Relaxed point defects in SiBe2C2 (P-4m2)

Each is one defect in a periodic cell, named by the atoms that it adds and removes. Nearby atoms may have rearranged, and its site needn't be the most stable one. Unless it was free, the lattice is the bulk crystal's, which may come from another functional.

One interstitial H atom (Be34C34HSi17, charge +1), loosely relaxed in r2SCAN:
86
Lattice="-3.0085 0 -8.9586 -9.0254 -3.0085 0 -6.017 6.017 4.4793" pbc="T T T"
H -10.884 -1.506 -8.009
C -12.002 -1.505 -7.85
C -9.053 -1.504 -7.772
Be -7.533 -1.506 -6.701
Be -3.026 -0.06 -6.689
Be -15.044 0.007 -6.712
Be -9.015 0.03 -6.712
Be -6.022 -0.009 -6.71
Be -12.049 0.055 -6.69
Be -7.511 1.509 -6.709
Be -4.511 1.503 -6.651
Be -10.478 -1.505 -6.507
C -13.534 -0.001 -5.64
C -10.54 0.012 -5.629
C -7.526 0.002 -5.64
C -4.51 -0.002 -5.639
C -10.537 3.004 -5.64
C -7.524 3.006 -5.638
Si -12.042 0.005 -4.452
Si -9.019 0 -4.466
Si -6.025 -0.004 -4.466
Si -3.016 -0.001 -4.452
Si -15.041 2.99 -4.475
Si -12.042 3.009 -4.47
Si -9.031 2.99 -4.474
Si -6.024 3.005 -4.467
Si -9.07 5.939 -4.512
C -9.034 -1.508 -3.309
C -6.027 -1.505 -3.302
C -15.047 1.499 -3.305
C -12.043 1.508 -3.303
C -9.032 1.5 -3.306
C -6.02 1.501 -3.307
C -3.016 1.504 -3.299
C -12.051 4.512 -3.302
C -9.04 4.501 -3.306
Be -10.539 -1.507 -2.236
Be -7.534 -1.505 -2.227
Be -12.047 0.001 -2.225
Be -9.036 -0.009 -2.25
Be -6.03 0.001 -2.234
Be -3.023 -0.007 -2.224
Be -13.541 1.497 -2.232
Be -10.542 1.506 -2.243
Be -7.529 1.505 -2.237
Be -4.52 1.502 -2.231
Be -15.036 2.979 -2.233
Be -12.05 3.004 -2.23
Be -9.039 2.995 -2.23
Be -6.022 3.001 -2.23
Be -10.547 4.499 -2.236
Be -7.525 4.5 -2.246
C -10.547 0.007 -1.171
C -7.539 0.007 -1.155
C -4.525 0 -1.155
C -1.524 -0.01 -1.17
C -16.559 2.996 -1.151
C -13.549 3.005 -1.159
C -10.539 3.01 -1.16
C -7.531 3.012 -1.163
C -4.52 3.006 -1.157
Si -12.042 0.001 0.009
Si -6.018 0.018 0.003
Si -3.018 -0.004 0.009
Si -9.069 0.079 -0.033
Si -15.036 2.998 0.013
Si -12.039 3.007 0.009
Si -9.031 3.029 0.007
Si -6.022 3.011 0.006
C -12.042 1.503 1.175
C -9.036 1.516 1.175
C -6.012 1.508 1.175
C -2.971 1.503 1.178
C -9.038 4.514 1.18
C -6.023 4.509 1.175
Be -13.545 1.5 2.245
Be -10.545 1.515 2.243
Be -7.522 1.515 2.236
Be -15.051 3.012 2.231
Be -12.05 3.007 2.245
Be -6.018 3.012 2.247
Be -7.53 4.507 2.237
Be -9.039 3.018 2.252
Be -10.545 4.512 2.25
C -13.556 3.003 3.326
C -10.543 3.008 3.321

One interstitial H atom (Be34C34HSi17, charge -1), loosely relaxed in r2SCAN:
86
Lattice="-3.0085 0 -8.9586 -9.0254 -3.0085 0 -6.017 6.017 4.4793" pbc="T T T"
C -12.051 -1.511 -7.81
C -9.03 -1.506 -7.799
Be -10.558 -1.508 -6.722
Be -7.503 -1.509 -6.72
Be -12.053 0.002 -6.725
Be -9.034 -0.007 -6.711
Be -6.018 0.004 -6.72
Be -3.026 -0.01 -6.724
Be -7.521 1.508 -6.724
Be -4.524 1.503 -6.731
C -13.559 -0.003 -5.655
C -10.592 0.031 -5.669
C -7.48 0.032 -5.665
C -4.521 -0.003 -5.655
C -10.54 3.009 -5.663
C -7.531 3.012 -5.653
H -9.038 -1.509 -5.404
Si -9.032 -0.162 -4.53
Si -12.043 0.006 -4.493
Si -6.023 0.009 -4.49
Si -3.015 -0.011 -4.492
Si -15.046 3.006 -4.476
Si -12.033 3.004 -4.487
Si -9.035 2.97 -4.487
Si -6.029 3.009 -4.483
C -6.024 -1.503 -3.314
C -15.046 1.501 -3.31
C -12.04 1.499 -3.321
C -9.031 1.477 -3.334
C -6.016 1.507 -3.313
C -3.012 1.502 -3.318
C -12.033 4.506 -3.327
C -9.035 4.494 -3.327
C -9.03 -1.502 -3.192
Be -9.031 0.015 -2.262
Be -10.531 1.499 -2.261
Be -7.527 1.501 -2.256
Be -9.032 2.994 -2.254
Be -10.534 4.505 -2.252
Be -10.535 -1.505 -2.199
Be -7.528 -1.504 -2.195
Be -12.036 -0.004 -2.246
Be -6.027 -0.002 -2.243
Be -3.012 -0.003 -2.248
Be -13.532 1.497 -2.244
Be -4.516 1.503 -2.243
Be -15.05 3.009 -2.231
Be -12.032 2.998 -2.245
Be -6.021 3.007 -2.237
Be -7.54 4.502 -2.248
C -10.545 0.009 -1.165
C -7.519 0.008 -1.16
C -4.519 -0.001 -1.172
C -1.52 -0.01 -1.168
C -16.605 2.97 -1.188
C -13.492 2.973 -1.186
C -10.527 3.007 -1.174
C -7.525 3.002 -1.176
C -4.517 3.003 -1.17
Si -12.042 0.004 -0.003
Si -9.032 -0.003 -0.008
Si -6.019 0.007 0.002
Si -3.013 -0.007 -0.004
Si -12.035 3.001 -0.011
Si -9.025 3.008 -0.011
Si -6.02 3.035 0.002
Si -15.047 3.168 -0.048
C -6.024 4.535 1.148
C -12.04 1.504 1.168
C -9.04 1.507 1.153
C -6.022 1.51 1.165
C -3.016 1.506 1.155
C -9.038 4.507 1.163
Be -13.551 1.507 2.225
Be -10.542 1.503 2.233
Be -7.539 1.509 2.228
Be -15.052 2.994 2.218
Be -12.049 3.007 2.234
Be -9.037 3.007 2.23
Be -6.027 3.017 2.233
Be -3.022 3.008 2.236
Be -10.538 4.51 2.236
Be -7.527 4.512 2.219
C -13.539 2.999 3.318
C -10.538 3.006 3.308
Si -6.024 6.002 4.471
